Relaxed structures from a DFT study of these cases:
- an O vacancy with added H near the interface of amorphous HfO2 on amorphous In3GaZn2O8
- an O vacancy near the interface of amorphous HfO2 on amorphous In3GaZn2O8

They can include metastable forms and reference structures, such as a clean host or a free molecule. Learned potentials proposed many of the starting structures, and made any amorphous part.

A periodic cell (Ga10HHf40In30O159Zn20, charge +1), relaxed in r2SCAN:
260
Lattice="11 0 0 0 11 0 0 0 26.6804" pbc="T T T"
O 4.341 5.755 0.327
In 1.72 9.263 0.271
O 5.071 0.012 0.507
Ga 0.835 4.094 0.743
O 3.476 8.274 0.721
O 10.501 5.401 0.903
In 9.624 1.843 0.958
Zn 5.078 1.879 1.084
O 0.399 7.796 1.125
O 7.006 5.304 1.427
Zn 6.901 7.392 1.421
O 7.409 9.674 1.481
O 8.848 7.353 1.576
In 9.611 9.397 1.797
O 0.583 2.62 1.91
O 0.698 10.226 1.904
In 1.882 0.966 1.991
O 1.94 5.067 1.974
In 4.865 9.52 1.967
In 3.659 6.517 2.115
Zn 7.221 0.418 2.32
In 8.885 5.273 2.342
O 3.576 2.168 2.417
Ga 0.734 6.468 2.407
O 9.233 0.413 2.48
O 6.434 2.279 2.506
Zn 5.93 4.123 2.463
O 9.148 3.207 2.763
O 5.388 7.62 2.757
O 3.128 10.421 2.932
Zn 3.03 3.811 3.287
O 2.115 7.356 3.293
O 4.603 5.032 3.466
O 5.779 10.716 3.558
O 10.508 5.933 3.664
In 1.535 9.263 3.71
Zn 4.239 0.87 3.836
O 10.264 9.096 3.891
Zn 7.756 2.454 3.968
In 10.998 3.389 3.988
O 7.894 5.632 4.24
O 0.694 1.279 4.265
In 9.947 0.134 4.519
In 5.774 6.593 4.662
In 9.243 7.385 4.678
O 1.859 3.962 4.779
O 8.007 0.703 4.942
O 7.287 8.11 4.881
In 6.644 9.956 5.339
O 3.492 1.345 5.495
O 9.793 3.657 5.645
O 7.051 3.113 5.674
O 3.837 6.924 5.67
O 1.856 9.331 5.767
Ga 8.095 4.664 5.859
In 1.539 1.141 6.238
In 2.607 5.275 6.21
O 6.324 5.525 6.362
O 4.755 9.712 6.352
O 10.655 0.044 6.527
Ga 3.356 8.477 6.527
O 9.917 7.934 6.561
Ga 4.263 0.42 6.903
Zn 5.502 3.607 6.864
In 7.641 1.459 6.953
Zn 0.325 9.18 6.988
O 7.48 10.384 7.219
O 5.575 1.583 7.409
O 3.825 4.241 7.49
O 8.827 5.31 7.461
O 1.028 5.514 7.493
In 10.582 3.97 7.676
O 2.748 0.298 7.918
O 0.858 2.245 7.936
Ga 9.17 7.043 7.946
O 9.079 2.343 8.098
Zn 6.363 6.081 8.164
O 2.83 8.087 8.259
In 10.308 0.598 8.571
O 7.556 7.564 8.746
O 6.338 4.101 8.805
O 0.498 9.78 8.875
Zn 1.493 6.695 8.996
In 7.054 9.671 9.094
Zn 2.155 1.924 9.348
O 10.442 7.019 9.29
Zn 5.428 1.323 9.403
In 4.316 4.475 9.533
In 2.65 9.776 9.528
O 5.021 10.385 9.606
O 7.287 1.286 9.751
In 8.019 3.393 9.792
O 10.061 4.236 9.823
O 5.261 6.459 9.795
O 9.057 10.063 9.755
O 3.992 2.454 9.88
Ga 10.518 8.798 10.242
O 2.659 5.611 10.297
O 10.411 1.253 10.53
O 2.34 0.443 10.746
O 1.368 8.029 10.712
Ga 9.823 5.897 10.795
In 7.007 7.06 10.965
In 3.766 7.168 11.145
O 8.018 5.268 11.162
O 6.717 9.108 11.203
In 8.516 0.611 11.269
O 1.675 2.932 11.266
O 9.182 7.654 11.307
In 10.608 3.069 11.636
O 3.591 9.145 11.605
Ga 5.191 10.116 11.556
Zn 0.742 0.381 11.767
In 3.607 1.912 11.916
O 8.489 2.741 11.883
O 10.805 9.688 12.079
O 5.482 0.881 12.248
O 4.148 4.031 12.181
In 2.125 4.732 12.208
O 10.92 5.251 12.194
O 5.407 6.729 12.513
In 1.31 8.321 12.79
Zn 7.745 4.22 12.975
In 9.107 8.771 13.053
O 8.162 10.742 13.097
O 10.835 1.456 13.161
Ga 5.409 4.941 13.186
O 2.556 6.583 13.23
O 2.699 0.971 13.592
O 5.254 9.841 13.679
O 10.677 7.482 13.882
O 1.163 3.844 13.996
Zn 5.835 7.993 13.955
O 7.702 7.742 14.08
Hf 6.366 0.429 14.22
Zn 3.43 10.284 14.33
O 9.149 4.543 14.376
Hf 10.936 5.553 14.364
Zn 9.735 0.499 14.553
Hf 1.257 1.883 14.642
H 9.926 2.87 14.639
O 2.225 8.758 14.673
O 4.45 5.277 14.9
O 5.222 2.012 15.056
Hf 3.137 6.931 15.273
O 8.061 0.426 15.433
O 0.462 10.988 15.407
O 10.229 2.467 15.477
Zn 8.303 6.8 15.565
O 4.859 7.969 15.653
Hf 5.728 3.917 15.818
O 1.482 5.888 15.822
O 2.43 2.386 16.218
O 9.962 5.979 16.248
O 5.789 10.802 16.156
O 3.089 10.742 16.266
O 7.418 2.81 16.375
O 7.055 5.385 16.356
Hf 9.094 3.984 16.526
Hf 1.371 9.713 16.685
Hf 4.309 1.223 16.836
O 7.597 7.954 17.05
Hf 5.766 8.965 17.174
Hf 7.773 0.95 17.331
O 4.624 3.468 17.339
O 2.454 7.844 17.259
O 10.767 8.314 17.365
O 0.08 4.086 17.539
Hf 0.642 6.45 17.643
O 9.458 10.713 17.68
Hf 1.97 3.339 17.896
O 9.245 2.137 18.189
O 5.911 1.305 18.301
O 8.586 4.704 18.293
Hf 7.028 6.088 18.343
Hf 9.013 8.836 18.341
O 5.278 7.409 18.401
O 4.46 9.922 18.502
O 7.19 10.049 18.493
O 1.286 10.675 18.462
O 3.348 1.909 18.65
O 2.154 5.196 18.692
O 0.881 2.147 19.107
Hf 10.48 0.578 19.23
O 5.944 4.846 19.306
Hf 3.579 8.169 19.382
Hf 5.227 3.02 19.464
Hf 10.056 3.693 19.451
O 10.672 5.882 19.481
O 8.31 7.212 19.491
O 1.477 7.738 19.729
O 9.998 9.496 19.991
Hf 5.879 10.705 20.029
Hf 2.497 0.694 20.084
O 6.829 2.484 20.492
Hf 1.515 5.796 20.638
O 3.61 6.579 20.638
O 4.511 1.059 20.712
O 9.819 1.951 20.685
O 2.706 9.728 20.729
O 8.738 4.505 20.762
O 5.061 9.043 20.889
O 0.627 0.197 20.994
O 0.496 3.996 21.022
O 4.274 3.707 21.14
Hf 9.28 6.367 21.146
Hf 0.691 9.089 21.197
O 7.32 10.666 21.363
O 2.287 1.934 21.709
O 0.09 6.993 21.865
Hf 7.48 3.509 22.011
Hf 0.303 2.147 22.093
O 8.025 7.635 22.091
Hf 4.384 5.516 22.227
O 6.401 5.227 22.373
O 2.245 5.655 22.531
Hf 3.896 9.149 22.598
Hf 4.141 2.165 22.658
Hf 8.2 9.55 22.664
O 1.955 8.575 22.815
O 10.218 9.414 22.79
O 4.194 0.048 23.105
O 8.846 5.389 23.088
O 6.183 2.371 23.244
O 8.906 2.624 23.264
O 4.793 7.383 23.261
O 4.027 4.068 23.624
O 0.597 0.686 23.719
O 0.44 3.264 23.807
Hf 7.252 6.612 23.81
Hf 1.346 6.881 23.838
O 8.617 10.94 24.239
O 7.263 8.673 24.259
Hf 9.728 4.216 24.539
O 3.21 1.846 24.552
Hf 7.525 1.716 24.678
Hf 10.502 10.259 24.696
O 3.744 9.212 24.849
O 6.131 0.206 24.916
O 10.923 5.92 24.901
O 5.748 5.804 24.993
O 2.8 6.317 25.048
O 0.583 8.515 25.238
Hf 4.125 0.132 25.263
Hf 1.173 1.903 25.273
O 8.038 3.531 25.47
O 8.392 6.293 25.496
Hf 3.864 4.323 25.602
Hf 4.483 7.396 25.602
Hf 7.274 9.912 26.087
O 10.845 0.574 26.2
O 10.596 3.131 26.193
O 9.281 9.167 26.215
O 5.295 3.151 26.348
O 2.168 3.52 26.278
Zn 6.76 4.7 26.303
Hf 10.022 7.125 26.358
O 2.385 0.324 26.506
O 7.937 0.979 26.627
O 6.047 8.296 26.554

A periodic cell (Ga10HHf40In30O159Zn20, charge +3), relaxed in HSE06:
260
Lattice="11 0 0 0 11 0 0 0 26.6804" pbc="T T T"
O 4.331 5.788 0.342
In 1.715 9.262 0.287
O 5.058 0.03 0.543
O 3.471 8.295 0.737
Ga 0.828 4.091 0.76
O 10.508 5.408 0.917
In 9.64 1.835 0.961
Zn 5.058 1.901 1.087
O 0.405 7.799 1.138
O 7.006 5.324 1.434
Zn 6.906 7.417 1.436
O 7.442 9.663 1.476
O 8.862 7.363 1.6
In 9.621 9.409 1.803
O 0.586 2.609 1.915
O 0.705 10.222 1.928
In 1.886 0.957 1.961
O 1.931 5.063 1.996
In 4.842 9.523 1.974
In 3.655 6.528 2.124
Zn 7.211 0.424 2.249
In 8.88 5.276 2.326
O 3.547 2.175 2.402
Zn 5.921 4.136 2.447
Ga 0.728 6.467 2.411
O 9.234 0.42 2.487
O 6.406 2.282 2.525
O 9.149 3.219 2.754
O 5.374 7.633 2.777
O 3.117 10.425 2.951
Zn 3.006 3.815 3.282
O 2.114 7.349 3.297
O 4.589 5.037 3.465
O 5.789 10.709 3.542
O 10.498 5.927 3.663
In 1.552 9.25 3.718
Zn 4.263 0.894 3.779
Zn 7.764 2.413 3.939
O 10.275 9.102 3.904
In 10.973 3.41 3.963
O 7.889 5.633 4.225
O 0.648 1.325 4.285
In 9.96 0.131 4.509
In 5.774 6.57 4.645
In 9.236 7.385 4.642
O 1.838 3.915 4.806
O 8.023 0.662 4.944
O 7.279 8.075 4.917
In 6.65 9.931 5.299
O 3.487 1.409 5.424
O 7.048 3.075 5.648
O 9.764 3.644 5.625
O 3.853 6.876 5.729
Ga 8.064 4.642 5.813
O 1.872 9.213 5.786
In 1.53 1.316 6.191
In 2.613 5.234 6.197
O 6.291 5.471 6.33
O 4.74 9.745 6.298
O 10.707 0.052 6.522
O 9.883 7.934 6.537
Ga 3.408 8.46 6.506
Ga 4.261 0.466 6.785
Zn 5.479 3.578 6.799
In 7.62 1.422 6.906
Zn 0.304 9.176 6.931
O 7.428 10.363 7.21
O 5.571 1.567 7.403
O 8.771 5.312 7.426
O 0.969 5.477 7.399
O 3.81 4.194 7.487
In 10.508 3.945 7.614
O 2.752 0.45 7.822
O 0.824 2.283 7.937
Ga 9.079 7.062 7.884
O 9.051 2.268 8.083
Zn 6.439 5.989 8.143
O 3.017 8.173 8.337
In 10.316 0.546 8.537
O 7.496 7.554 8.735
O 6.359 4.036 8.783
O 0.555 9.728 8.866
Zn 1.237 6.444 8.998
In 7.042 9.67 9.082
O 10.313 6.999 9.259
In 2.673 10.025 9.341
Zn 5.407 1.255 9.379
Zn 2.144 2.041 9.352
In 4.377 4.396 9.509
O 4.919 10.344 9.624
In 8.011 3.278 9.73
O 9.089 9.976 9.721
O 7.271 1.149 9.753
O 10.037 4.203 9.767
O 5.296 6.362 9.82
O 4.024 2.425 9.932
O 2.662 5.498 10.131
In 3.577 7.387 10.25
Ga 10.545 8.744 10.214
O 10.401 1.148 10.506
O 1.312 7.717 10.638
Ga 9.773 5.869 10.745
O 2.348 0.462 10.757
In 6.976 7.066 10.999
O 7.973 5.232 11.076
O 6.654 9.108 11.139
In 8.511 0.494 11.247
O 1.663 2.924 11.176
O 9.142 7.595 11.353
In 10.615 2.97 11.521
O 3.534 8.968 11.565
Ga 5.108 10.047 11.585
Zn 0.753 0.324 11.782
O 8.477 2.686 11.794
In 3.613 1.91 11.946
In 2.013 4.756 12.027
O 10.969 9.555 12.011
O 4.093 4.038 12.22
O 10.826 5.136 12.153
O 5.447 0.838 12.257
In 1.592 8.223 12.647
Zn 8.232 4.344 12.753
O 5.857 6.596 12.762
O 10.849 1.463 13.13
In 9.327 8.701 13.086
O 8.266 10.698 13.103
Ga 4.513 5.494 13.204
O 2.803 6.419 13.225
O 2.694 0.977 13.595
O 5.24 9.81 13.644
O 10.927 7.374 13.759
O 1.201 3.857 13.927
Zn 6.01 8.047 14.042
Hf 6.365 0.417 14.222
O 7.897 8.047 14.317
O 9.059 4.627 14.387
Hf 10.994 5.509 14.393
Zn 3.442 10.298 14.38
Zn 9.714 0.495 14.521
Hf 1.25 1.907 14.635
H 9.897 2.889 14.603
O 2.295 8.717 14.585
O 4.455 5.308 15.038
O 5.27 2.054 15.055
O 0.437 0.012 15.402
O 8.037 0.543 15.419
O 10.249 2.561 15.443
Hf 3.121 7.063 15.448
Zn 8.318 6.823 15.643
O 4.914 7.986 15.689
O 1.504 5.87 15.832
Hf 5.694 3.921 15.918
O 5.75 10.794 16.121
O 2.412 2.381 16.222
O 9.998 5.967 16.217
O 3.05 10.732 16.285
O 7.397 2.855 16.43
O 7.06 5.4 16.374
Hf 9.072 4.006 16.567
Hf 1.298 9.769 16.751
Hf 4.286 1.211 16.86
O 7.594 7.944 17.145
O 2.4 7.893 17.223
Hf 5.783 8.989 17.229
Hf 7.781 0.986 17.348
O 4.565 3.454 17.37
O 10.744 8.314 17.391
O 0.086 4.115 17.555
Hf 0.619 6.428 17.652
O 9.457 10.743 17.705
Hf 1.975 3.35 17.907
O 9.245 2.186 18.181
O 5.906 1.32 18.296
O 8.624 4.775 18.303
Hf 7.043 6.121 18.385
O 5.274 7.438 18.439
Hf 9.013 8.865 18.398
O 4.475 9.952 18.525
O 7.191 10.091 18.5
O 1.259 10.714 18.487
O 3.336 1.892 18.655
O 2.148 5.217 18.686
O 0.88 2.182 19.128
O 5.943 4.823 19.247
Hf 10.469 0.617 19.269
Hf 5.225 3.018 19.507
Hf 10.076 3.731 19.48
O 10.691 5.918 19.498
O 8.32 7.241 19.547
Hf 3.637 8.21 19.499
O 1.535 7.779 19.772
O 10.013 9.54 20.015
Hf 2.488 0.734 20.133
Hf 5.88 10.743 20.056
O 6.828 2.481 20.514
O 4.506 1.085 20.732
O 9.819 1.994 20.697
Hf 1.538 5.831 20.655
O 3.638 6.571 20.665
O 8.724 4.529 20.757
O 2.707 9.782 20.779
O 5.046 9.068 20.917
O 0.621 0.236 21.014
O 0.493 4.035 21.038
O 4.3 3.726 21.176
Hf 9.295 6.376 21.186
Hf 0.701 9.118 21.231
O 7.321 10.649 21.371
O 2.288 1.97 21.742
O 0.111 7.02 21.874
Hf 7.491 3.523 22.03
Hf 0.3 2.181 22.123
O 8.048 7.641 22.131
Hf 4.39 5.535 22.283
O 6.41 5.243 22.394
O 2.252 5.678 22.546
Hf 4.15 2.189 22.698
Hf 3.891 9.183 22.66
Hf 8.207 9.558 22.69
O 1.96 8.598 22.842
O 10.223 9.43 22.809
O 4.208 0.079 23.14
O 8.852 5.385 23.093
O 6.197 2.386 23.264
O 8.909 2.641 23.284
O 4.792 7.411 23.281
O 0.588 0.713 23.732
O 4.029 4.077 23.656
O 0.437 3.286 23.832
Hf 7.266 6.615 23.831
Hf 1.35 6.896 23.856
O 7.277 8.675 24.28
O 8.621 10.941 24.262
O 3.212 1.857 24.588
Hf 9.722 4.237 24.573
Hf 7.535 1.722 24.695
Hf 10.514 10.271 24.714
O 10.93 5.94 24.916
O 3.753 9.234 24.863
O 6.139 0.221 24.954
O 5.747 5.831 25.007
O 2.811 6.332 25.055
Hf 4.132 0.149 25.295
Hf 1.173 1.923 25.282
O 0.597 8.531 25.257
O 8.034 3.533 25.485
O 8.415 6.272 25.503
Hf 3.845 4.356 25.628
Hf 4.488 7.416 25.621
Hf 7.296 9.91 26.09
O 10.856 0.585 26.212
O 10.59 3.136 26.211
O 9.303 9.169 26.224
O 2.157 3.536 26.292
Zn 6.755 4.708 26.31
O 5.275 3.202 26.392
Hf 10.03 7.134 26.377
O 2.381 0.315 26.524
O 6.045 8.32 26.569
O 7.946 0.984 26.651

A periodic cell (Ga10HHf40In30O159Zn20, charge +2, net moment 1 μB), relaxed in HSE06:
260
Lattice="11 0 0 0 11 0 0 0 26.6804" pbc="T T T"
O 4.342 5.789 0.331
In 1.72 9.257 0.285
O 5.057 0.024 0.54
O 3.483 8.296 0.729
Ga 0.834 4.082 0.756
O 10.514 5.402 0.913
In 9.648 1.826 0.96
Zn 5.07 1.89 1.098
O 0.413 7.793 1.126
O 7.027 5.319 1.432
Zn 6.915 7.414 1.431
O 7.444 9.668 1.476
O 8.87 7.366 1.585
In 9.635 9.403 1.805
O 0.601 2.598 1.913
O 0.719 10.211 1.934
In 1.899 0.947 1.967
O 1.944 5.065 1.977
In 4.849 9.526 1.98
In 3.669 6.529 2.114
Zn 7.223 0.409 2.294
In 8.9 5.28 2.338
O 3.563 2.162 2.426
Zn 5.942 4.133 2.446
Ga 0.743 6.468 2.405
O 9.248 0.414 2.486
O 6.437 2.28 2.515
O 9.175 3.22 2.768
O 5.386 7.634 2.771
O 3.123 10.415 2.963
Zn 3.024 3.822 3.273
O 2.131 7.352 3.284
O 4.608 5.041 3.453
O 5.786 10.706 3.565
O 10.511 5.954 3.66
Zn 4.247 0.875 3.824
In 1.567 9.241 3.75
Zn 7.78 2.423 3.944
O 10.288 9.105 3.909
In 10.996 3.392 3.986
O 7.913 5.644 4.23
O 0.665 1.317 4.309
In 9.968 0.129 4.522
In 5.775 6.582 4.654
In 9.245 7.393 4.662
O 1.855 3.955 4.782
O 8.031 0.67 4.939
O 7.284 8.09 4.907
In 6.645 9.936 5.331
O 3.483 1.348 5.481
O 7.085 3.087 5.651
O 9.811 3.684 5.653
O 3.858 6.882 5.745
Ga 8.104 4.653 5.824
O 1.884 9.195 5.818
In 1.537 1.246 6.241
In 2.606 5.244 6.21
O 6.319 5.474 6.317
O 4.755 9.707 6.364
O 10.699 0.052 6.541
O 9.911 7.934 6.546
Ga 3.404 8.434 6.599
Zn 5.509 3.579 6.805
Ga 4.263 0.423 6.867
In 7.647 1.441 6.917
Zn 0.314 9.188 6.968
O 7.466 10.381 7.208
O 5.587 1.565 7.388
O 8.793 5.328 7.443
O 3.826 4.187 7.458
O 1.027 5.495 7.487
In 10.544 3.978 7.67
O 2.744 0.359 7.879
O 0.844 2.285 7.947
Ga 9.151 7.063 7.923
O 9.072 2.298 8.088
Zn 6.478 6.013 8.116
O 2.983 8.086 8.421
In 10.319 0.579 8.57
O 7.552 7.578 8.735
O 6.374 4.043 8.783
O 0.534 9.748 8.888
Zn 1.403 6.626 9.009
In 7.064 9.693 9.083
O 10.398 7.006 9.281
Zn 5.432 1.319 9.38
Zn 2.128 2.029 9.382
In 4.364 4.434 9.467
In 2.661 9.931 9.456
O 4.997 10.393 9.589
O 5.329 6.388 9.711
O 9.082 10.044 9.739
O 7.289 1.225 9.778
In 8.023 3.315 9.772
O 10.007 4.229 9.812
O 4.01 2.457 9.907
O 2.722 5.568 10.24
Ga 10.527 8.771 10.242
O 10.407 1.239 10.524
In 3.728 7.346 10.58
O 2.316 0.493 10.749
O 1.337 7.864 10.72
Ga 9.79 5.888 10.79
In 6.981 7.077 10.951
O 6.677 9.11 11.149
O 1.67 2.972 11.221
O 7.961 5.273 11.178
In 8.536 0.569 11.275
O 9.15 7.636 11.299
O 3.552 9.128 11.515
Ga 5.159 10.112 11.547
In 10.621 3.047 11.628
Zn 0.724 0.346 11.78
In 3.596 1.899 11.925
O 8.488 2.723 11.855
O 10.84 9.625 12.041
In 2.111 4.766 12.136
O 5.46 0.874 12.245
O 4.123 3.988 12.227
O 10.879 5.212 12.17
O 5.311 6.789 12.431
In 1.338 8.243 12.759
Zn 7.993 4.306 12.897
In 9.126 8.73 13.054
O 8.181 10.698 13.095
O 10.825 1.444 13.151
Ga 5.156 5.121 13.17
O 2.249 6.408 13.445
O 2.688 0.971 13.585
O 5.221 9.838 13.636
O 10.669 7.492 13.887
Zn 5.811 8.004 13.93
O 1.15 3.801 13.951
O 7.681 7.708 14.041
Hf 6.35 0.417 14.215
O 9.175 4.579 14.381
Hf 0.052 5.576 14.368
Zn 3.415 10.287 14.352
Zn 9.718 0.512 14.57
Hf 1.249 1.882 14.642
H 9.946 2.906 14.642
O 2.238 8.742 14.619
O 4.49 5.294 14.911
O 5.256 2.033 15.048
Hf 3.074 6.969 15.344
O 8.028 0.454 15.429
O 0.441 10.989 15.41
O 10.228 2.481 15.471
Zn 8.321 6.814 15.555
O 4.846 7.961 15.645
Hf 5.741 3.908 15.861
O 1.514 5.787 15.92
O 5.734 10.786 16.117
O 2.426 2.387 16.217
O 10.004 5.986 16.224
O 7.075 5.388 16.347
O 3.055 10.746 16.275
O 7.433 2.833 16.384
Hf 9.113 4.014 16.53
Hf 1.33 9.734 16.716
Hf 4.286 1.227 16.835
O 7.597 7.954 17.053
O 2.386 7.854 17.198
Hf 5.756 8.961 17.168
Hf 7.777 0.972 17.34
O 4.617 3.457 17.336
O 10.742 8.32 17.387
O 0.059 4.081 17.562
Hf 0.625 6.453 17.667
O 9.447 10.729 17.695
Hf 1.95 3.347 17.895
O 9.233 2.145 18.211
O 5.905 1.309 18.289
O 8.606 4.736 18.287
Hf 7.042 6.097 18.342
O 5.277 7.416 18.402
Hf 8.998 8.852 18.362
O 4.464 9.915 18.503
O 7.173 10.061 18.472
O 1.266 10.691 18.474
O 3.341 1.917 18.646
O 2.141 5.186 18.713
O 0.88 2.156 19.121
Hf 10.469 0.592 19.252
O 5.948 4.829 19.254
Hf 5.226 3.017 19.481
Hf 10.052 3.702 19.47
O 10.678 5.896 19.5
O 8.31 7.225 19.503
Hf 3.629 8.179 19.461
O 1.519 7.747 19.743
O 10.004 9.514 19.997
Hf 5.868 10.708 20.021
Hf 2.487 0.715 20.096
O 6.823 2.483 20.504
O 4.505 1.06 20.709
O 9.821 1.966 20.701
Hf 1.525 5.804 20.653
O 3.628 6.559 20.659
O 8.717 4.519 20.755
O 2.704 9.754 20.751
O 5.04 9.037 20.894
O 0.626 0.213 21.002
O 0.485 4.011 21.035
O 4.305 3.711 21.167
Hf 9.287 6.369 21.157
Hf 0.697 9.1 21.204
O 7.307 10.629 21.347
O 2.293 1.948 21.721
O 0.103 7.006 21.866
Hf 7.48 3.514 22.021
Hf 0.308 2.161 22.105
O 8.041 7.635 22.107
Hf 4.387 5.519 22.268
O 6.408 5.236 22.39
O 2.249 5.66 22.544
Hf 3.889 9.167 22.63
Hf 4.149 2.168 22.677
Hf 8.206 9.552 22.669
O 1.957 8.584 22.824
O 10.223 9.421 22.794
O 4.215 0.06 23.125
O 8.856 5.385 23.085
O 6.193 2.372 23.258
O 8.901 2.636 23.277
O 4.788 7.401 23.27
O 4.031 4.061 23.648
O 0.595 0.697 23.725
O 0.432 3.267 23.823
Hf 7.271 6.61 23.818
Hf 1.352 6.889 23.846
O 8.623 10.935 24.245
O 7.285 8.669 24.265
O 3.211 1.837 24.571
Hf 9.723 4.229 24.559
Hf 7.539 1.716 24.686
Hf 10.515 10.261 24.699
O 10.934 5.93 24.909
O 3.751 9.224 24.851
O 6.142 0.213 24.951
O 5.754 5.825 24.998
O 2.816 6.327 25.049
O 0.6 8.523 25.248
Hf 4.135 0.136 25.285
Hf 1.175 1.912 25.274
O 8.034 3.53 25.477
O 8.418 6.27 25.493
Hf 3.851 4.352 25.619
Hf 4.495 7.414 25.609
Hf 7.305 9.908 26.087
O 10.861 0.574 26.202
O 10.593 3.128 26.208
O 9.307 9.165 26.218
O 2.162 3.528 26.281
Zn 6.761 4.708 26.308
O 5.272 3.2 26.401
Hf 10.034 7.127 26.37
O 2.389 0.309 26.523
O 7.962 0.978 26.633
O 6.057 8.314 26.558
